Relaxed surfaces of V5B6 (Cmmm)

Miller indices refer to the conventional cell with roughly a = 3.0 Å, b = 21.2 Å, c = 3.0 Å. A slab's termination, or an adsorbate's site, needn't be the most stable one. Unless it was free, the lattice is the bulk crystal's, which may come from another functional.

A (191) slab (42 B and 35 V atoms), relaxed in r2SCAN with the first 30 atoms held:
77
Lattice="4.2393 0 0 0.8502 14.2338 0 0 0 25.1813" pbc="T T F"
B 1.84 9.159 10.613
V 0.85 4.559 10.743
B 3.016 1.423 10.768
V 0.757 11.058 10.9
B 2.83 14.194 10.876
B 4.006 6.458 11.03
V 0.897 1.92 11.217
B 2.97 5.055 11.191
V 1.887 7.099 11.608
B 0.804 9.143 12.026
V 2.877 12.277 12
B 4.006 7.74 12.187
B 0.943 0.003 12.341
V 3.016 3.139 12.317
B 4.996 12.775 12.449
V 2.923 9.639 12.473
B 1.933 5.038 12.603
V 3.063 0.501 12.79
B 0.897 3.635 12.764
V 4.053 5.679 13.182
B 2.97 7.723 13.599
V 0.804 10.857 13.573
B 1.933 6.32 13.76
V 0.943 1.719 13.89
B 3.96 12.817 13.914
V 0.85 8.219 14.046
B 2.923 11.355 14.022
B 4.1 3.618 14.176
B 3.063 2.215 14.337
V 1.84 13.315 14.363
V 3.976 2.374 7.389
B 2.676 13.458 7.457
B 1.806 12.077 7.561
B 1.889 2.907 7.731
B 2.944 4.26 7.693
V 0.716 7.417 7.695
B 3.955 9.254 7.895
V 4.86 13.833 7.866
B 2.851 7.991 8.033
V 0.79 4.719 8.178
V 1.78 9.939 8.546
V 1.932 0.913 8.783
B 4.948 11.941 8.848
B 3.89 10.558 8.953
V 2.945 6.004 9.107
B 0.864 2.847 9.217
B 4.057 1.382 9.296
V 2.84 12.446 9.36
B 1.84 7.882 9.456
B 0.808 6.475 9.615
V 2.984 3.32 9.689
V 3.953 8.514 10.067
B 2.886 10.546 10.442
V 4.956 13.696 10.418
V 1.986 4.252 14.745
V 2.951 9.455 15.099
B 0.894 6.295 15.177
B 4.103 4.884 15.344
V 3.097 0.326 15.416
B 1.876 11.399 15.493
B 0.83 9.942 15.581
B 2.02 2.215 15.739
V 2.995 6.774 15.681
B 0.963 0.81 15.89
V 3.983 11.891 16.005
V 4.159 2.806 16.284
V 0.903 8.043 16.615
B 3.075 4.796 16.747
V 1.903 13.168 16.94
B 2.032 3.461 16.955
V 0.983 5.363 17.109
B 2.986 8.531 17.097
B 4.049 9.881 17.059
B 4.189 0.79 17.375
V 1.958 10.425 17.406
B 3.977 13.673 17.42
V 2.095 1.356 17.701

A (1 15 1) slab (54 B and 45 V atoms), relaxed in r2SCAN with the first 51 atoms held:
99
Lattice="4.2393 0 0 -1.4092 19.0858 0 0 0 28.4459" pbc="T T F"
B 2.923 7.061 11.615
V 1.98 0.808 11.78
B 0.71 12.24 11.75
B 1.747 13.64 11.941
V 1.933 3.482 11.973
V 0.804 7.432 12.173
B -0.419 16.36 12.206
V 0.757 10.106 12.367
B 0.617 17.76 12.397
B -0.186 3.853 12.531
V -0.373 14.117 12.66
B 0.85 5.296 12.789
B 2.877 10.475 12.923
V 2.737 18.129 12.953
V 4.1 1.717 13.146
B -0.326 11.875 13.114
V 2.97 5.667 13.347
B 1.747 14.595 13.379
V 2.923 8.341 13.54
B 2.783 15.995 13.57
B 1.98 2.088 13.705
V 1.794 12.353 13.833
B 3.016 3.532 13.962
B 0.804 8.711 14.097
V 0.664 16.365 14.126
B 1.84 10.11 14.288
V 0.617 19.038 14.32
V 0.897 3.903 14.52
B -0.326 12.831 14.552
V 0.85 6.576 14.714
B 0.71 14.23 14.743
B 4.146 0.324 14.878
V -0.28 10.588 15.007
B 0.943 1.767 15.135
B 2.97 6.946 15.27
V 2.83 14.6 15.299
B -0.233 8.345 15.461
V 2.783 17.274 15.493
V 3.063 2.138 15.693
B 1.84 11.066 15.725
V 3.016 4.812 15.887
B 2.877 12.465 15.916
B 0.664 17.645 16.051
V 1.887 8.823 16.18
B 3.11 0.002 16.308
B 0.897 5.181 16.443
V 0.757 12.835 16.473
B 1.933 6.581 16.634
V 0.71 15.509 16.666
V 0.99 0.373 16.867
B -0.233 9.301 16.899
V 1.694 10.588 7.457
B -0.39 11.014 7.86
B 0.666 12.341 8.165
V -0.296 8.911 8.504
V 2.757 12.653 8.754
V 2.687 15.394 8.945
B 1.806 9.127 9.024
B 2.828 10.581 9.312
B 0.592 15.88 9.415
B 1.686 17.134 9.606
V 1.828 7.025 9.705
V 0.712 10.917 9.878
V 0.681 13.691 9.969
B -0.282 7.366 10.177
B 0.755 8.796 10.438
V -0.496 17.615 10.437
B 2.785 14.019 10.575
B -0.424 15.423 10.766
B 1.634 18.265 10.848
V -0.232 5.289 10.873
V 2.877 9.166 10.989
V 2.833 11.894 11.19
B 4.149 0.429 11.265
B 1.883 5.622 11.348
V 1.686 15.89 11.512
V 0.946 3.068 17.029
B 0.806 10.702 17.114
B 2.806 15.912 17.184
V -0.185 7.058 17.341
B -0.36 17.234 17.474
B 3.048 3.403 17.623
V 2.919 11.02 17.563
B -0.137 4.797 17.784
V 1.791 17.692 17.948
B 1.94 7.548 18.085
V 3.129 1.319 18.162
B 2.973 8.948 18.284
V 1.999 5.276 18.477
B 0.945 1.674 18.723
V 0.853 9.261 18.749
B 2.052 2.916 19.139
B -0.132 5.757 19.218
B 0.888 7.169 19.418
V -0.052 3.565 19.566
V 2.998 7.402 19.932
B 1.999 4.046 20.39
B 3.104 5.296 20.587
V 1.013 5.773 21.005
